Relaxed structures from a DFT study of interstitial O in a stack of amorphous HfO2 between TiN(001) electrodes

They can include metastable forms and reference structures, such as a clean host or a free molecule. Learned potentials proposed many of the starting structures, and made any amorphous part.

A periodic cell (Hf53N65O107Ti65), relaxed in r2SCAN:
290
Lattice="10.79 0 0 0 10.79 0 -0.3902 -0.1193 27.2244" pbc="T T T"
N 0.326 0.309 0.045
Ti 2.411 0.712 0.03
N 4.488 1.148 0.033
Ti 8.179 4.052 0.048
Ti 1.618 4.9 0.026
N 7.78 6.141 0.031
Ti 9.844 6.548 0.047
N 1.142 6.94 0.006
Ti 3.255 7.338 0.027
Ti 6.539 1.661 0.051
N 8.634 1.981 0.051
Ti 10.705 2.31 0.072
Ti 7.321 8.14 0.051
Ti 0.754 9.044 0.073
Ti 4.875 9.859 0.062
Ti 9.076 10.776 0.099
N 4.075 3.198 2.043
Ti 3.656 5.284 2.048
N 5.735 5.705 2.049
Ti 2.808 9.45 2.036
Ti 0.317 0.341 2.142
N 2.405 0.726 2.122
Ti 4.489 1.126 2.107
N 6.551 1.562 2.125
Ti 8.624 1.984 2.138
N 10.705 2.394 2.117
Ti 2.022 2.782 2.057
Ti 6.134 3.617 2.059
N 8.207 4.053 2.118
Ti 10.282 4.474 2.06
N 1.578 4.87 2.085
Ti 7.79 6.127 2.112
N 9.848 6.541 2.108
Ti 1.141 6.955 2.094
N 3.231 7.363 2.1
Ti 5.319 7.779 2.106
N 7.371 8.206 2.11
Ti 9.44 8.612 2.061
N 0.73 9.052 2.122
N 4.885 9.854 2.128
Ti 6.951 10.301 2.054
N 9.038 10.705 2.141
N 3.875 5.126 4.003
Ti 1.539 4.81 4.112
N 0.943 7.114 4.066
N 4.478 1.137 4.243
Ti 6.555 1.527 4.249
N 8.62 1.973 4.246
Ti 10.696 2.382 4.235
N 1.985 2.813 4.22
Ti 4.076 3.194 4.185
N 6.16 3.613 4.204
Ti 8.222 4.033 4.217
N 10.302 4.47 4.223
Ti 5.747 5.705 4.206
N 7.797 6.124 4.223
Ti 3.233 7.423 4.173
N 5.284 7.774 4.214
Ti 7.375 8.23 4.229
N 9.43 8.637 4.237
Ti 0.711 9.075 4.225
N 2.814 9.436 4.233
Ti 4.895 9.858 4.249
N 6.965 10.273 4.234
N 0.319 0.326 4.263
Ti 2.402 0.725 4.258
Ti 9.84 6.554 4.253
Ti 9.025 10.702 4.267
O 2.409 6.062 5.229
N 4.044 3.232 6.334
Ti 6.118 3.617 6.331
N 8.205 4.035 6.342
N 5.709 5.7 6.306
Ti 1.137 6.943 6.341
Ti 5.351 7.804 6.319
N 7.401 8.203 6.348
Ti 0.306 0.335 6.387
N 2.384 0.753 6.371
Ti 4.466 1.183 6.408
N 6.544 1.551 6.352
Ti 8.6 1.973 6.362
N 10.677 2.378 6.394
Ti 1.963 2.78 6.4
Ti 10.284 4.444 6.377
Ti 3.674 5.258 6.42
Ti 7.798 6.106 6.364
N 9.89 6.534 6.359
Ti 9.476 8.612 6.39
N 0.738 9.021 6.357
Ti 2.799 9.502 6.447
N 4.901 9.883 6.366
Ti 6.979 10.27 6.396
N 9.038 10.689 6.391
N 3.351 7.547 6.493
N 1.448 4.72 6.627
Ti 2.329 0.773 8.448
Ti 6.557 1.54 8.412
Ti 4.055 3.283 8.426
N 6.126 3.619 8.394
Ti 8.188 3.969 8.406
Ti 5.752 5.747 8.376
Ti 9.928 6.502 8.433
N 1.15 6.974 8.398
Ti 3.282 7.377 8.361
N 5.337 7.801 8.435
Ti 7.391 8.224 8.411
Ti 0.729 9.005 8.416
Ti 4.949 9.813 8.414
N 8.572 1.943 8.53
Ti 10.652 2.411 8.538
N 1.946 2.792 8.517
N 10.25 4.442 8.481
N 3.645 5.334 8.538
N 7.817 6.102 8.492
Ti 9.027 10.687 8.474
N 0.308 0.318 8.579
N 4.452 1.175 8.56
Ti 1.462 4.812 8.589
N 9.496 8.604 8.572
N 2.834 9.43 8.571
N 6.972 10.244 8.582
O 5.747 5.749 10.43
O 10.374 2.281 10.532
O 8.178 4.028 10.464
O 7.64 8.131 10.491
O 0.756 9.218 10.54
O 2.437 0.581 10.647
O 6.532 1.291 10.589
O 4.08 3.349 10.622
O 1.692 5.199 10.62
Hf 7.709 5.964 10.637
O 9.843 6.48 10.61
Hf 4.443 1.417 10.716
Hf 3.792 5.342 10.737
Hf 2.839 9.266 10.692
O 4.799 10.051 10.661
O 9 10.635 10.711
O 3.44 7.392 11.14
Hf 0.3 0.575 11.221
Hf 9.721 8.488 11.174
Hf 8.312 2.202 11.258
Hf 6.781 9.873 11.267
Hf 0.54 5.584 12.198
O 5.713 8.465 12.544
O 8.335 9 12.65
O 7.644 6.112 12.691
O 1.279 1.369 12.809
O 4.167 1.633 12.788
O 9.583 1.556 12.828
O 7.219 3.024 12.763
O 4.221 5.414 12.823
O 10.49 7.405 12.793
O 2.63 9.271 12.843
O -0.109 9.917 12.81
O 6.975 0.258 12.954
O 10 4.317 12.982
O 1.878 3.997 13.079
Hf 3.98 7.49 13.279
O 1.872 6.604 13.537
Hf 3.787 3.595 13.701
Hf 2.786 0.437 13.754
Hf 7.192 7.77 13.818
Hf 8.959 10.649 13.815
Hf 7.78 4.47 13.877
Hf 0.382 2.851 13.971
Hf 0.83 8.463 14.141
O 5.473 7.171 14.691
O 4.428 10.286 14.729
Hf 6.096 0.728 14.777
O 2.446 2.19 14.849
O 7.372 9.398 15.02
O 5.006 2.353 15.145
O 6.253 4.701 15.098
O 8.043 1.17 15.179
O 2.942 7.893 15.184
O 1.746 10.148 15.183
O 9.927 9.573 15.323
O 8.956 3.862 15.386
O 0.579 4.628 15.442
O 8.176 6.543 15.368
O -0.091 1.537 15.503
O 3.442 4.522 15.489
Hf 2.046 5.98 15.614
O 0.294 7.164 15.802
Hf 9.746 5.51 16.413
Hf 6.209 6.205 16.396
Hf 3.763 9.408 16.455
Hf 3.541 2.612 16.613
O 6.199 -0.035 16.737
Hf 9.032 2.286 16.659
Hf 0.406 10.624 16.657
Hf 8.018 9.62 16.938
O 3.296 0.663 17.08
O 4.795 7.759 17.126
O 9.336 0.414 17.422
O 7.356 2.412 17.675
O 10.196 3.633 17.708
O 7.684 5.263 17.702
O 2.107 6.372 17.683
O 1.98 9.293 17.715
O 5.021 5.197 17.809
O 7.263 7.871 17.845
O 4.937 2.518 18.047
O 2.369 3.602 17.989
O 10.132 9.098 17.988
O 1.026 1.096 18.124
O 10.06 6.405 18.276
Hf 0.8 7.744 18.528
O 4.491 9.877 18.489
Hf 5.954 0.825 18.674
Hf 6.399 3.852 18.689
O 7.565 10.408 18.854
Hf 3.293 5.231 18.95
Hf 2.679 0.107 19.057
Hf 0.687 2.884 19.124
Hf 5.391 8.096 19.057
Hf 8.319 6.518 19.407
Hf 9.522 10.385 19.595
O 9.745 1.601 19.795
O 3.803 7.048 19.935
O 6.831 2.121 20.078
O 6.386 6.629 20.088
O 0.708 10.041 20.103
O 4.439 1.01 20.197
O 4.699 4.22 20.227
O 7.627 4.545 20.236
O 8.65 8.481 20.189
O 1.96 1.637 20.42
O 2.07 4.365 20.402
O 1.156 7.09 20.393
O 10.346 3.825 20.551
O 5.956 9.342 20.611
O 3.058 9.647 20.76
Hf 8.539 2.808 20.869
O 9.374 6.256 21.19
Hf 3.442 2.847 21.482
Hf 0.452 5.361 21.503
Hf 5.751 5.372 21.678
Hf 1.507 -0.017 21.832
Hf 2.789 7.64 21.766
Hf 7.656 9.068 21.84
Hf 4.718 10.445 21.811
O 9.066 10.623 21.786
O 3.294 0.963 22.557
O 6.656 7.241 22.639
O 4.982 3.504 22.69
O 4.17 6.171 22.66
O 8.416 2.371 22.778
O 1.72 6.238 22.829
O 4.274 8.67 22.774
O 2.22 3.55 22.937
O 1.709 9.114 22.913
O 6.442 10.385 22.949
O 0.54 1.218 23.039
O 7.097 4.782 23.004
O 10.077 4.804 23.105
Hf 8.55 6.202 23.056
O 8.998 8.208 23.094
Hf 9.436 0.992 23.587
Hf 2.962 5.233 24.303
Hf 5.176 7.558 24.294
Hf 1.726 2.382 24.647
Hf 5.945 3.589 24.595
O 8.567 10.522 24.949
O 10.356 2.3 25.05
O 5.136 5.556 24.975
O 9.254 6.39 25.042
O 3.089 7.257 24.979
Hf 2.329 9.277 24.958
O 2.132 0.503 25.148
O 6.12 1.612 25.056
O 3.618 3.3 25.075
Hf 9.846 4.313 25.09
O 1.197 4.557 25.134
O 6.946 8.283 25.105
Hf 9.209 8.478 25.108
O 4.548 9.543 25.116
Hf 6.399 10.447 25.06
O 7.867 3.885 25.227
O 0.339 8.944 25.196
N 1.613 2.635 27.046
N 5.737 3.554 27.035
N 3.249 5.176 27.139
N 2.433 9.297 27.12
Ti 3.681 3.078 27.173
N 9.906 4.336 27.19
Ti 5.33 5.598 27.207
N 4.921 7.653 27.172
N 9.041 8.526 27.207
N 6.571 10.206 27.171

A periodic cell (Hf53N65O107Ti65), relaxed in r2SCAN:
290
Lattice="10.79 0 0 0 10.79 0 -0.3902 -0.1193 27.2244" pbc="T T T"
N 0.325 0.301 0.037
Ti 2.408 0.719 0.035
N 4.481 1.147 0.038
N 8.621 1.976 0.041
Ti 8.149 4.049 0.033
Ti 1.627 4.895 0.031
Ti 5.701 5.717 0.014
N 7.772 6.136 0.034
N 1.159 6.935 0.01
Ti 3.247 7.324 0.019
Ti 6.524 1.659 0.057
Ti 10.687 2.284 0.054
Ti 9.842 6.546 0.064
Ti 7.332 8.128 0.052
Ti 0.751 9.046 0.07
Ti 4.878 9.862 0.065
Ti 9.07 10.758 0.098
Ti 2.829 9.442 2.034
Ti 0.326 0.322 2.133
N 2.403 0.726 2.12
Ti 4.473 1.138 2.111
N 6.534 1.563 2.128
Ti 8.609 1.972 2.123
N 10.699 2.365 2.093
Ti 1.999 2.782 2.068
N 4.049 3.218 2.081
Ti 6.108 3.612 2.072
N 8.175 4.039 2.098
Ti 10.271 4.444 2.054
N 1.576 4.868 2.091
Ti 3.636 5.314 2.058
N 5.712 5.706 2.083
Ti 7.779 6.112 2.125
N 9.864 6.533 2.139
Ti 1.161 6.96 2.098
N 3.251 7.375 2.079
Ti 5.33 7.797 2.113
N 7.379 8.202 2.115
Ti 9.446 8.604 2.062
N 0.742 9.046 2.121
N 4.889 9.864 2.131
Ti 6.943 10.301 2.057
N 9.036 10.69 2.139
N 10.11 4.231 4.041
Ti 1.648 4.832 4.114
N 1.301 7.183 4.058
N 4.469 1.142 4.25
Ti 6.526 1.536 4.249
N 8.599 1.941 4.241
Ti 10.686 2.353 4.213
N 1.976 2.815 4.223
Ti 4.06 3.215 4.22
N 6.116 3.625 4.211
Ti 8.172 4.024 4.211
N 3.628 5.289 4.222
Ti 5.699 5.708 4.221
N 7.807 6.126 4.235
Ti 9.839 6.57 4.205
Ti 3.254 7.409 4.207
N 5.318 7.79 4.214
N 9.465 8.598 4.245
Ti 0.744 9.08 4.233
N 2.837 9.474 4.234
Ti 4.908 9.862 4.239
N 6.964 10.276 4.237
N 0.322 0.316 4.258
Ti 2.417 0.735 4.25
Ti 7.381 8.218 4.254
Ti 9.019 10.675 4.263
O 0.364 5.661 5.229
N 4.062 3.205 6.348
Ti 6.126 3.607 6.337
N 8.224 4.035 6.342
N 5.723 5.707 6.316
Ti 1.154 6.976 6.344
N 3.221 7.367 6.32
Ti 5.322 7.801 6.318
Ti 0.321 0.333 6.39
N 2.392 0.741 6.375
Ti 4.461 1.154 6.406
N 6.545 1.549 6.353
Ti 8.614 1.972 6.36
N 10.686 2.398 6.389
Ti 1.976 2.788 6.396
Ti 10.29 4.429 6.369
Ti 3.685 5.267 6.412
Ti 7.775 6.102 6.371
N 7.384 8.206 6.355
Ti 9.47 8.637 6.414
N 0.745 9.031 6.356
Ti 2.811 9.461 6.427
N 4.893 9.863 6.356
Ti 6.962 10.273 6.403
N 9.035 10.69 6.395
N 9.723 6.654 6.55
N 1.742 4.766 6.641
Ti 3.251 7.336 8.309
Ti 2.344 0.771 8.447
Ti 6.565 1.529 8.414
Ti 4.08 3.278 8.425
N 6.141 3.615 8.398
Ti 8.186 3.973 8.41
N 10.284 4.45 8.426
Ti 5.729 5.733 8.378
N 1.175 6.978 8.412
N 5.314 7.789 8.421
Ti 7.386 8.222 8.414
Ti 0.713 9.029 8.417
Ti 4.945 9.798 8.407
N 8.581 1.951 8.542
Ti -0.111 2.408 8.543
N 1.968 2.786 8.513
N 7.803 6.1 8.51
Ti 9.963 6.519 8.482
Ti 9.021 10.704 8.486
N 0.32 0.329 8.586
N 4.457 1.162 8.561
Ti 1.528 4.825 8.577
N 3.664 5.327 8.575
N 9.494 8.615 8.598
N 2.839 9.416 8.554
N 6.961 10.24 8.589
O 5.745 5.748 10.436
O 10.389 2.289 10.529
O 8.201 4.036 10.463
O 7.638 8.13 10.501
O 0.761 9.219 10.54
O 2.446 0.571 10.645
O 6.537 1.289 10.594
O 4.086 3.341 10.631
O 1.697 5.194 10.622
Hf 7.699 5.965 10.648
O 9.837 6.481 10.619
Hf 4.449 1.409 10.721
Hf 2.845 9.248 10.673
O 4.801 10.041 10.655
O 9.006 10.641 10.711
Hf 3.792 5.338 10.757
O 3.441 7.384 11.15
Hf 0.312 0.577 11.218
Hf 9.722 8.498 11.178
Hf 8.321 2.206 11.254
Hf 6.78 9.872 11.27
Hf 0.548 5.582 12.204
O 5.716 8.467 12.551
O 7.647 6.115 12.701
O 8.338 9.005 12.655
O 1.288 1.372 12.805
O 4.177 1.625 12.793
O 9.589 1.559 12.824
O 7.225 3.033 12.753
O 4.232 5.414 12.838
O 10.499 7.408 12.792
O 2.634 9.268 12.838
O -0.105 9.921 12.806
O 6.977 0.258 12.957
O 10.008 4.318 12.985
O 1.888 3.998 13.082
Hf 3.983 7.495 13.285
O 1.876 6.601 13.542
Hf 2.79 0.43 13.75
Hf 3.797 3.591 13.71
Hf 7.197 7.773 13.825
Hf 8.964 10.655 13.817
Hf 7.782 4.47 13.882
Hf 0.39 2.85 13.972
Hf 0.832 8.464 14.142
O 5.478 7.176 14.698
O 4.43 10.281 14.73
Hf 6.098 0.725 14.779
O 2.452 2.186 14.848
O 7.379 9.403 15.024
O 5.01 2.352 15.15
O 6.252 4.7 15.099
O 8.043 1.179 15.175
O 2.943 7.893 15.186
O 1.75 10.149 15.183
O 9.938 9.568 15.315
O 8.958 3.862 15.388
O 0.583 4.624 15.445
O 8.178 6.543 15.374
O -0.091 1.533 15.5
O 3.444 4.519 15.496
Hf 2.049 5.978 15.616
O 0.296 7.161 15.805
Hf 9.749 5.508 16.416
Hf 6.209 6.203 16.4
Hf 3.765 9.407 16.458
Hf 3.541 2.607 16.616
O 6.199 -0.039 16.74
Hf 9.034 2.284 16.66
Hf 0.408 10.62 16.656
Hf 8.016 9.615 16.945
O 3.295 0.66 17.082
O 4.792 7.755 17.13
O 9.335 0.41 17.415
O 7.359 2.409 17.677
O 10.197 3.631 17.709
O 7.684 5.26 17.703
O 2.107 6.369 17.684
O 1.98 9.29 17.715
O 5.021 5.194 17.811
O 7.26 7.867 17.848
O 4.938 2.513 18.048
O 2.37 3.596 17.992
O 10.13 9.094 17.988
O 1.024 1.093 18.124
O 10.061 6.402 18.279
Hf 0.8 7.741 18.528
O 4.491 9.874 18.492
Hf 5.953 0.821 18.679
Hf 6.4 3.849 18.69
O 7.567 10.407 18.857
Hf 3.293 5.227 18.951
Hf 2.678 0.103 19.058
Hf 0.686 2.881 19.125
Hf 5.387 8.093 19.06
Hf 8.318 6.514 19.408
Hf 9.523 10.381 19.598
O 9.742 1.598 19.794
O 3.802 7.043 19.938
O 6.829 2.118 20.081
O 6.386 6.627 20.092
O 0.709 10.038 20.103
O 4.437 1.008 20.199
O 4.698 4.216 20.227
O 7.628 4.542 20.234
O 8.649 8.478 20.189
O 1.957 1.633 20.42
O 2.069 4.363 20.403
O 1.155 7.089 20.393
O 10.346 3.821 20.552
O 5.955 9.341 20.612
O 3.058 9.643 20.76
Hf 8.538 2.806 20.87
O 9.371 6.252 21.191
Hf 3.438 2.844 21.481
Hf 0.449 5.359 21.503
Hf 5.746 5.372 21.677
Hf 1.506 -0.02 21.834
Hf 2.787 7.639 21.768
Hf 7.654 9.062 21.841
Hf 4.717 10.442 21.814
O 9.066 10.616 21.786
O 3.292 0.959 22.557
O 6.653 7.238 22.642
O 4.976 3.5 22.69
O 4.165 6.168 22.66
O 8.416 2.364 22.777
O 1.715 6.237 22.83
O 4.272 8.667 22.777
O 2.218 3.547 22.937
O 1.709 9.112 22.914
O 0.538 1.214 23.038
O 7.092 4.776 22.998
O 6.443 10.381 22.95
O 10.076 4.8 23.104
Hf 8.547 6.195 23.058
O 8.996 8.201 23.095
Hf 9.435 0.984 23.586
Hf 2.955 5.233 24.302
Hf 5.175 7.553 24.298
Hf 1.726 2.384 24.65
Hf 5.929 3.587 24.592
O 8.565 10.513 24.949
O 10.351 2.294 25.048
O 5.128 5.553 24.977
O 9.254 6.383 25.045
O 3.086 7.257 24.979
Hf 2.33 9.279 24.96
O 6.107 1.61 25.058
O 3.612 3.302 25.08
Hf 9.838 4.306 25.09
O 1.191 4.553 25.135
O 6.945 8.277 25.11
Hf 9.21 8.468 25.108
O 4.549 9.54 25.117
Hf 6.398 10.446 25.061
O 2.131 0.504 25.151
O 7.855 3.885 25.221
O 0.339 8.937 25.195
N 5.726 3.553 27.048
N 1.604 2.637 27.053
N 3.246 5.178 27.144
N 2.434 9.296 27.119
Ti 3.677 3.098 27.198
N 9.896 4.328 27.185
N 4.921 7.654 27.183
N 9.041 8.517 27.209
N 6.565 10.204 27.172

A periodic cell (Hf53N65O107Ti65), relaxed in r2SCAN:
290
Lattice="10.79 0 0 0 10.79 0 -0.3902 -0.1193 27.2244" pbc="T T T"
N 0.317 0.302 0.03
Ti 2.421 0.705 0.025
N 4.488 1.154 0.028
N 8.629 1.987 0.046
Ti 1.628 4.944 0.015
Ti 5.713 5.719 0.013
N 7.78 6.146 0.039
N 1.153 6.936 0.012
Ti 3.251 7.341 0.034
Ti 6.543 1.665 0.056
Ti 10.687 2.316 0.061
Ti 8.173 4.051 0.05
Ti 9.847 6.536 0.072
Ti 7.321 8.144 0.053
Ti 0.755 9.014 0.069
Ti 4.876 9.881 0.059
Ti 9.066 10.774 0.081
Ti 2.023 2.828 2.043
Ti 2.82 9.436 2.032
Ti 0.312 0.308 2.113
N 2.407 0.734 2.109
Ti 4.493 1.172 2.103
N 6.55 1.574 2.127
Ti 8.617 1.963 2.131
N 10.707 2.386 2.116
N 4.083 3.24 2.053
Ti 6.144 3.65 2.076
N 8.215 4.059 2.122
Ti 10.299 4.473 2.066
N 1.581 4.894 2.071
Ti 3.643 5.302 2.054
N 5.723 5.718 2.082
Ti 7.789 6.141 2.127
N 9.866 6.538 2.132
Ti 1.155 6.94 2.118
N 3.236 7.371 2.098
Ti 5.317 7.784 2.117
N 7.369 8.203 2.115
Ti 9.439 8.609 2.059
N 0.742 9.011 2.122
N 4.878 9.865 2.129
Ti 6.934 10.283 2.05
N 9.018 10.688 2.116
N 2.13 3.02 4.017
N 0.168 0.105 4.077
Ti 2.452 0.697 4.146
N 4.456 1.149 4.248
Ti 10.679 2.412 4.173
Ti 4.085 3.254 4.189
N 6.142 3.643 4.209
Ti 8.207 4.052 4.236
N 10.296 4.449 4.223
Ti 1.589 4.912 4.195
N 3.661 5.321 4.212
Ti 5.729 5.721 4.212
N 7.798 6.129 4.236
Ti 9.858 6.535 4.245
N 1.157 6.958 4.222
Ti 3.244 7.393 4.217
N 5.307 7.788 4.215
Ti 7.367 8.207 4.238
N 9.437 8.592 4.24
Ti 0.731 9.007 4.229
N 2.805 9.472 4.238
N 6.952 10.273 4.237
Ti 6.54 1.552 4.25
N 8.642 1.976 4.251
Ti 4.895 9.858 4.256
Ti 9.005 10.666 4.254
O 1.185 1.554 5.273
N 4.037 3.222 6.339
Ti 6.131 3.634 6.331
N 8.2 4.051 6.346
N 5.726 5.712 6.305
Ti 1.134 6.961 6.322
N 3.237 7.365 6.319
Ti 5.331 7.79 6.313
N 7.396 8.205 6.347
Ti 0.309 0.321 6.431
Ti 4.489 1.173 6.423
N 6.549 1.552 6.363
Ti 8.589 1.976 6.383
Ti 1.979 2.838 6.403
Ti 10.289 4.471 6.371
N 1.572 4.872 6.372
Ti 3.655 5.285 6.382
Ti 7.801 6.129 6.356
N 9.874 6.54 6.364
Ti 9.475 8.62 6.399
N 0.734 9.053 6.359
Ti 2.815 9.43 6.445
N 4.903 9.859 6.367
Ti 6.972 10.26 6.41
N 9.056 10.691 6.4
N 2.565 0.615 6.642
N 10.522 2.494 6.606
Ti 3.248 7.329 8.306
Ti 6.562 1.538 8.428
Ti 4.086 3.291 8.424
N 6.124 3.638 8.395
Ti 8.174 3.993 8.407
Ti 5.714 5.741 8.367
Ti 9.957 6.52 8.442
N 1.172 6.975 8.441
N 5.322 7.786 8.414
Ti 7.397 8.223 8.406
Ti 0.74 8.985 8.422
Ti 4.948 9.798 8.417
Ti 2.328 0.823 8.519
N 1.962 2.839 8.468
N 10.279 4.499 8.474
Ti 1.523 4.918 8.512
N 3.65 5.327 8.543
N 7.805 6.114 8.488
Ti 9.015 10.704 8.496
N 0.319 0.342 8.58
N 4.465 1.184 8.597
N 8.565 1.967 8.574
Ti 10.657 2.492 8.591
N 9.496 8.607 8.579
N 2.847 9.399 8.583
N 6.967 10.238 8.598
O 5.734 5.756 10.428
O 8.177 4.044 10.473
O 7.64 8.134 10.492
O 0.757 9.226 10.545
O 6.542 1.29 10.602
O 10.383 2.293 10.563
O 4.08 3.34 10.618
O 1.68 5.182 10.596
Hf 7.691 5.974 10.635
O 9.835 6.481 10.605
O 2.452 0.567 10.669
Hf 4.468 1.413 10.747
Hf 3.774 5.334 10.735
Hf 2.844 9.247 10.694
O 4.801 10.044 10.669
O 9.008 10.635 10.716
O 3.427 7.378 11.132
Hf 0.293 0.567 11.242
Hf 9.722 8.484 11.173
Hf 8.318 2.216 11.256
Hf 6.782 9.866 11.273
Hf 0.544 5.573 12.185
O 5.71 8.453 12.543
O 7.642 6.111 12.691
O 8.335 8.994 12.653
O 1.277 1.368 12.817
O 9.578 1.546 12.833
O 4.17 1.633 12.806
O 7.217 3.022 12.764
O 4.221 5.406 12.819
O 10.5 7.399 12.784
O 2.632 9.262 12.848
O -0.111 9.912 12.822
O 6.965 0.246 12.964
O 10.001 4.313 12.979
O 1.879 3.994 13.078
Hf 3.977 7.48 13.284
O 1.875 6.595 13.536
Hf 3.789 3.595 13.713
Hf 2.781 0.43 13.762
Hf 7.188 7.765 13.82
Hf 8.951 10.643 13.822
Hf 7.779 4.469 13.877
Hf 0.38 2.853 13.979
Hf 0.831 8.451 14.142
O 5.467 7.164 14.693
O 4.422 10.282 14.733
Hf 6.09 0.725 14.785
O 2.444 2.188 14.854
O 7.364 9.39 15.023
O 6.249 4.696 15.096
O 8.038 1.161 15.186
O 5.004 2.353 15.156
O 2.938 7.887 15.187
O 1.737 10.143 15.183
O 9.914 9.571 15.336
O 8.957 3.855 15.382
O 0.579 4.62 15.447
O 8.174 6.535 15.367
O -0.095 1.534 15.507
O 3.44 4.521 15.495
Hf 2.043 5.976 15.62
O 0.289 7.157 15.795
Hf 9.743 5.504 16.414
Hf 6.207 6.2 16.398
Hf 3.763 9.403 16.46
Hf 3.537 2.606 16.62
O 6.192 -0.044 16.74
Hf 9.029 2.282 16.662
Hf 0.403 10.621 16.661
Hf 8.02 9.616 16.936
O 3.293 0.657 17.08
O 4.793 7.753 17.127
O 9.335 0.414 17.428
O 7.35 2.406 17.673
O 10.192 3.63 17.71
O 7.684 5.257 17.701
O 2.101 6.369 17.684
O 1.977 9.289 17.715
O 5.019 5.192 17.809
O 7.262 7.866 17.842
O 2.365 3.602 17.991
O 10.131 9.095 17.991
O 1.026 1.096 18.125
O 4.932 2.512 18.052
O 10.059 6.403 18.274
Hf 0.798 7.742 18.533
O 4.487 9.871 18.491
Hf 5.952 0.82 18.676
Hf 6.396 3.847 18.69
O 7.564 10.403 18.854
Hf 3.292 5.229 18.952
Hf 2.677 0.104 19.059
Hf 0.685 2.883 19.125
Hf 5.391 8.093 19.057
Hf 8.318 6.514 19.407
Hf 9.519 10.384 19.596
O 9.745 1.6 19.798
O 3.801 7.046 19.933
O 6.831 2.117 20.078
O 6.384 6.625 20.087
O 0.707 10.041 20.104
O 4.436 1.005 20.195
O 4.697 4.218 20.227
O 7.625 4.542 20.235
O 8.649 8.477 20.189
O 1.958 1.636 20.421
O 2.069 4.364 20.404
O 1.154 7.088 20.395
O 10.345 3.824 20.551
O 5.955 9.339 20.61
O 3.056 9.645 20.76
Hf 8.538 2.807 20.87
O 9.372 6.252 21.191
Hf 3.438 2.847 21.485
Hf 0.451 5.359 21.506
Hf 5.749 5.37 21.676
Hf 1.506 -0.015 21.834
Hf 2.788 7.64 21.766
Hf 7.656 9.066 21.839
Hf 4.717 10.443 21.81
O 9.064 10.62 21.785
O 3.295 0.961 22.556
O 6.656 7.238 22.637
O 4.982 3.501 22.687
O 4.168 6.17 22.657
O 8.414 2.368 22.778
O 1.718 6.239 22.83
O 4.273 8.669 22.774
O 2.22 3.549 22.942
O 1.709 9.114 22.913
O 6.442 10.385 22.947
O 0.538 1.216 23.041
O 7.094 4.778 23.001
O 10.075 4.801 23.106
Hf 8.548 6.199 23.056
O 8.996 8.204 23.093
Hf 9.436 0.991 23.588
Hf 2.962 5.238 24.303
Hf 5.177 7.556 24.295
Hf 5.942 3.595 24.59
Hf 1.728 2.387 24.661
O 8.566 10.517 24.947
O 5.137 5.558 24.974
O 9.252 6.389 25.042
O 3.093 7.261 24.977
Hf 2.328 9.276 24.957
O 2.13 0.502 25.149
O 6.121 1.617 25.058
O 10.352 2.302 25.051
O 3.622 3.308 25.074
Hf 9.844 4.317 25.094
O 1.195 4.566 25.133
O 6.943 8.283 25.105
Hf 9.209 8.472 25.108
O 4.546 9.545 25.116
Hf 6.396 10.449 25.056
O 7.864 3.894 25.23
O 0.341 8.928 25.194
N 1.619 2.641 27.033
N 5.738 3.562 27.047
N 3.253 5.189 27.133
N 2.435 9.295 27.118
Ti 3.698 3.101 27.174
N 9.911 4.334 27.195
N 4.927 7.659 27.186
N 9.039 8.516 27.205
N 6.57 10.21 27.168
